Relaxed crystal structures

Ba2ThO4 (Pbam), relaxed in PBEsol:
{"group": "Pbam", "cell": {"a": 6.394, "b": 11.032, "c": 3.723}, "sites": [["Ba", "4g", 0.0549, 0.3219, 0], ["Th", "2b", 0, 0, 0.5], ["O", "4g", 0.2174, 0.0405, 0], ["O", "4h", 0.1425, 0.8117, 0.5]]}

Ra2ThO4 (Pbam), relaxed in r2SCAN:
{"group": "Pbam", "cell": {"a": 6.662, "b": 11.378, "c": 3.789}, "sites": [["Ra", "4g", 0.0545, 0.3223, 0], ["Th", "2b", 0, 0, 0.5], ["O", "4g", 0.2084, 0.043, 0], ["O", "4h", 0.1372, 0.8164, 0.5]]}

Ra2CeO4 (Pbam), relaxed in r2SCAN:
{"group": "Pbam", "cell": {"a": 6.659, "b": 11.093, "c": 3.739}, "sites": [["Ra", "4g", 0.0598, 0.3227, 0], ["Ce", "2b", 0, 0, 0.5], ["O", "4g", 0.2037, 0.0461, 0], ["O", "4h", 0.1328, 0.8196, 0.5]]}

Ba2CeO4 (Pbam), relaxed in PBEsol:
{"group": "Pbam", "cell": {"a": 6.378, "b": 10.802, "c": 3.666}, "sites": [["Ba", "4g", 0.0597, 0.3224, 0], ["Ce", "2b", 0, 0, 0.5], ["O", "4g", 0.2131, 0.0429, 0], ["O", "4h", 0.1367, 0.8148, 0.5]]}
